Relaxed surfaces of FeNi2 (Pmma)

Miller indices refer to the conventional cell with roughly a = 15.0 Å, b = 3.5 Å, c = 5.0 Å. A slab's termination, or an adsorbate's site, needn't be the most stable one. Unless it was free, the lattice is the bulk crystal's, which may come from another functional.

A (012) slab with O added as an adsorbate (32 Fe, 64 Ni and 1 O atoms, net moment 135.2 μB), relaxed in RPBE with the first 48 atoms held:
97
Lattice="8.7732 0 0 0 15.2456 0 0 0 20.3802" pbc="T T F"
Fe 5.861 0.012 5.799
Fe 3.636 1.295 5.841
Ni 5.839 2.549 5.842
Ni 5.839 5.074 5.842
Fe 3.636 6.328 5.841
Fe 5.861 7.61 5.799
Ni 1.476 0.006 5.86
Ni 8.059 1.247 5.858
Ni 1.456 2.529 5.86
Ni 3.663 3.811 5.852
Fe 8.042 3.811 5.854
Ni 1.456 5.093 5.86
Ni 8.059 6.376 5.858
Ni 1.476 7.617 5.86
Ni 3.678 8.879 5.887
Fe 8.089 8.916 5.909
Ni 1.497 10.176 5.893
Ni 5.895 10.153 5.921
Fe 3.705 11.434 5.918
Ni 8.087 11.434 5.898
Ni 1.497 12.692 5.893
Ni 5.895 12.716 5.921
Ni 3.678 13.99 5.887
Fe 8.089 13.953 5.909
Fe 0.731 1.273 7.848
Fe 5.123 3.811 7.833
Fe 0.731 6.349 7.848
Fe 2.938 -0.001 7.892
Ni 5.128 1.254 7.876
Ni 2.933 2.537 7.883
Ni 7.322 2.538 7.874
Ni 0.745 3.811 7.892
Ni 2.933 5.086 7.883
Ni 7.322 5.085 7.874
Ni 5.128 6.368 7.876
Fe 2.938 7.624 7.892
Ni 7.314 7.637 7.905
Ni 0.755 8.896 7.931
Fe 5.144 8.919 7.902
Ni 2.953 10.168 7.942
Ni 7.335 10.171 7.945
Fe 0.757 11.434 7.885
Ni 2.953 12.701 7.942
Ni 7.335 12.698 7.945
Fe 5.144 13.95 7.902
Ni 0.755 13.972 7.931
Ni 7.314 15.231 7.905
Ni 5.136 11.434 7.95
Ni 0.019 2.547 9.93
Ni 4.408 2.549 9.946
Ni 6.6 3.799 9.946
Ni 0.017 5.08 9.932
Ni 4.412 5.076 9.927
Ni 2.22 6.351 9.945
Ni 4.433 0.026 9.999
Ni 2.224 1.277 9.956
Fe 6.601 1.293 9.977
Fe 2.211 3.812 9.982
Fe 6.606 6.328 9.971
Fe 0.039 7.622 9.986
Ni 4.436 7.609 9.974
Fe 2.245 8.895 10.032
Ni 6.621 8.876 10.005
Ni 0.042 10.158 9.996
Ni 4.427 10.158 10.002
Ni 2.231 11.43 9.986
Fe 6.625 11.431 10.043
Ni 0.039 12.703 9.992
Ni 4.431 12.705 9.996
Fe 2.242 13.968 10.02
Ni 6.619 13.998 10.019
Fe 0.04 15.241 9.979
Ni 5.848 5.115 11.947
Ni 8.105 1.248 11.964
Ni 1.469 2.562 11.974
Ni 5.897 2.582 12.026
Fe 8.052 3.834 11.953
Ni 3.635 3.856 11.959
Ni 1.468 5.079 11.978
Fe 3.653 6.346 11.971
Ni 8.066 6.376 11.991
Ni 1.496 7.631 12.02
Ni 3.689 8.871 12.022
Fe 8.111 8.918 12.043
Ni 1.518 10.149 12.019
Ni 5.91 10.166 12.035
Fe 3.707 11.423 12.023
Ni 8.084 11.425 12.027
Ni 1.508 12.704 12.014
Ni 5.913 12.685 12.033
Ni 3.665 13.946 11.996
Fe 8.12 13.925 12.037
Ni 1.496 15.227 12.009
Fe 3.607 1.299 12.07
Fe 5.883 7.642 12.088
Fe 5.891 15.189 12.146
O 5.113 1.282 13.198

A (012) slab with O added as an adsorbate (32 Fe, 64 Ni and 1 O atoms, net moment 135.1 μB), relaxed in RPBE with the first 48 atoms held:
97
Lattice="8.7732 0 0 0 15.2456 0 0 0 20.3802" pbc="T T F"
Fe 5.861 0.012 5.799
Fe 3.636 1.295 5.841
Ni 5.839 2.549 5.842
Ni 5.839 5.074 5.842
Fe 3.636 6.328 5.841
Fe 5.861 7.61 5.799
Ni 1.476 0.006 5.86
Ni 8.059 1.247 5.858
Ni 1.456 2.529 5.86
Ni 3.663 3.811 5.852
Fe 8.042 3.811 5.854
Ni 1.456 5.093 5.86
Ni 8.059 6.376 5.858
Ni 1.476 7.617 5.86
Ni 3.678 8.879 5.887
Fe 8.089 8.916 5.909
Ni 1.497 10.176 5.893
Ni 5.895 10.153 5.921
Fe 3.705 11.434 5.918
Ni 8.087 11.434 5.898
Ni 1.497 12.692 5.893
Ni 5.895 12.716 5.921
Ni 3.678 13.99 5.887
Fe 8.089 13.953 5.909
Fe 0.731 1.273 7.848
Fe 5.123 3.811 7.833
Fe 0.731 6.349 7.848
Fe 2.938 -0.001 7.892
Ni 5.128 1.254 7.876
Ni 2.933 2.537 7.883
Ni 7.322 2.538 7.874
Ni 0.745 3.811 7.892
Ni 2.933 5.086 7.883
Ni 7.322 5.085 7.874
Ni 5.128 6.368 7.876
Fe 2.938 7.624 7.892
Ni 7.314 7.637 7.905
Ni 0.755 8.896 7.931
Fe 5.144 8.919 7.902
Ni 2.953 10.168 7.942
Ni 7.335 10.171 7.945
Fe 0.757 11.434 7.885
Ni 2.953 12.701 7.942
Ni 7.335 12.698 7.945
Fe 5.144 13.95 7.902
Ni 0.755 13.972 7.931
Ni 7.314 15.231 7.905
Ni 5.136 11.434 7.95
Ni 0.021 2.544 9.935
Ni 4.403 2.541 9.941
Ni 6.611 3.813 9.92
Ni 0.022 5.078 9.934
Ni 4.413 5.075 9.932
Ni 2.222 6.348 9.947
Fe 0.037 -0.001 9.981
Ni 4.437 0.021 9.989
Ni 2.228 1.275 9.956
Fe 6.605 1.29 9.967
Fe 2.218 3.808 9.99
Fe 6.606 6.329 9.973
Fe 0.041 7.621 9.986
Ni 4.436 7.606 9.976
Fe 2.246 8.894 10.03
Ni 6.621 8.873 10.004
Ni 0.043 10.157 9.993
Ni 4.427 10.157 10.002
Ni 2.229 11.43 9.984
Fe 6.625 11.431 10.038
Ni 0.038 12.708 9.99
Ni 4.414 12.716 10.016
Fe 2.256 13.968 10.044
Ni 6.614 14.002 10.018
Ni 5.879 2.565 11.93
Ni 8.06 1.258 11.977
Ni 1.472 2.564 11.977
Ni 3.658 3.82 11.972
Fe 8.046 3.82 11.958
Ni 1.478 5.074 11.983
Ni 5.855 5.103 11.952
Fe 3.658 6.332 11.973
Ni 8.07 6.369 11.992
Ni 1.499 7.625 12.02
Ni 3.69 8.862 12.02
Fe 8.112 8.912 12.04
Ni 1.518 10.141 12.019
Ni 5.913 10.156 12.032
Fe 3.701 11.412 12.022
Ni 8.089 11.42 12.023
Ni 1.501 12.696 12.006
Ni 5.926 12.659 12.014
Fe 8.101 13.935 12.032
Ni 1.444 15.237 11.996
Fe 3.641 1.325 12.07
Fe 5.886 7.634 12.09
Ni 3.675 13.909 12.117
Fe 5.895 -0.001 12.183
O 4.361 0.049 13.249

A (012) slab (32 Fe and 64 Ni atoms, net moment 135.2 μB), relaxed in RPBE with the first 48 atoms held:
96
Lattice="8.7732 0 0 0 15.2456 0 0 0 20.3802" pbc="T T F"
Fe 5.861 0.012 5.799
Fe 3.636 1.295 5.841
Ni 5.839 2.549 5.842
Ni 5.839 5.074 5.842
Fe 3.636 6.328 5.841
Fe 5.861 7.61 5.799
Ni 1.476 0.006 5.86
Ni 8.059 1.247 5.858
Ni 1.456 2.529 5.86
Ni 3.663 3.811 5.852
Fe 8.042 3.811 5.854
Ni 1.456 5.093 5.86
Ni 8.059 6.376 5.858
Ni 1.476 7.617 5.86
Ni 3.678 8.879 5.887
Fe 8.089 8.916 5.909
Ni 1.497 10.176 5.893
Ni 5.895 10.153 5.921
Fe 3.705 11.434 5.918
Ni 8.087 11.434 5.898
Ni 1.497 12.692 5.893
Ni 5.895 12.716 5.921
Ni 3.678 13.99 5.887
Fe 8.089 13.953 5.909
Fe 0.731 1.273 7.848
Fe 5.123 3.811 7.833
Fe 0.731 6.349 7.848
Fe 2.938 -0.001 7.892
Ni 5.128 1.254 7.876
Ni 2.933 2.537 7.883
Ni 7.322 2.538 7.874
Ni 0.745 3.811 7.892
Ni 2.933 5.086 7.883
Ni 7.322 5.085 7.874
Ni 5.128 6.368 7.876
Fe 2.938 7.624 7.892
Ni 7.314 7.637 7.905
Ni 0.755 8.896 7.931
Fe 5.144 8.919 7.902
Ni 2.953 10.168 7.942
Ni 7.335 10.171 7.945
Fe 0.757 11.434 7.885
Ni 2.953 12.701 7.942
Ni 7.335 12.698 7.945
Fe 5.144 13.95 7.902
Ni 0.755 13.972 7.931
Ni 7.314 15.231 7.905
Ni 5.136 11.434 7.95
Ni 2.222 1.273 9.95
Ni 0.023 2.545 9.937
Ni 4.414 2.547 9.935
Ni 6.613 3.811 9.93
Ni 0.023 5.078 9.937
Ni 4.414 5.075 9.934
Ni 2.222 6.349 9.949
Fe 0.041 0.001 9.986
Ni 4.437 0.015 9.977
Fe 6.607 1.295 9.976
Fe 2.219 3.811 9.993
Fe 6.606 6.327 9.976
Fe 0.04 7.622 9.987
Ni 4.436 7.608 9.976
Fe 2.247 8.896 10.032
Ni 6.622 8.876 10.006
Ni 0.044 10.16 9.996
Ni 4.429 10.16 10.005
Ni 2.232 11.434 9.989
Fe 6.627 11.434 10.046
Ni 0.044 12.708 9.996
Ni 4.429 12.708 10.006
Fe 2.247 13.972 10.031
Ni 6.622 13.992 10.007
Fe 3.659 1.293 11.976
Ni 8.072 1.254 11.992
Ni 5.855 2.528 11.959
Ni 1.48 2.554 11.985
Ni 3.664 3.811 11.98
Fe 8.045 3.812 11.962
Ni 1.48 5.07 11.984
Ni 5.855 5.094 11.956
Fe 3.659 6.33 11.973
Ni 8.073 6.368 11.991
Ni 1.501 7.629 12.02
Ni 3.693 8.869 12.021
Fe 8.116 8.919 12.04
Ni 1.523 10.152 12.019
Ni 5.913 10.171 12.036
Fe 3.709 11.434 12.027
Ni 8.089 11.434 12.026
Ni 1.523 12.716 12.018
Ni 5.913 12.697 12.037
Fe 8.115 13.949 12.04
Ni 3.692 13.998 12.021
Ni 1.501 15.239 12.02
Fe 5.889 7.636 12.086
Fe 5.888 15.231 12.092
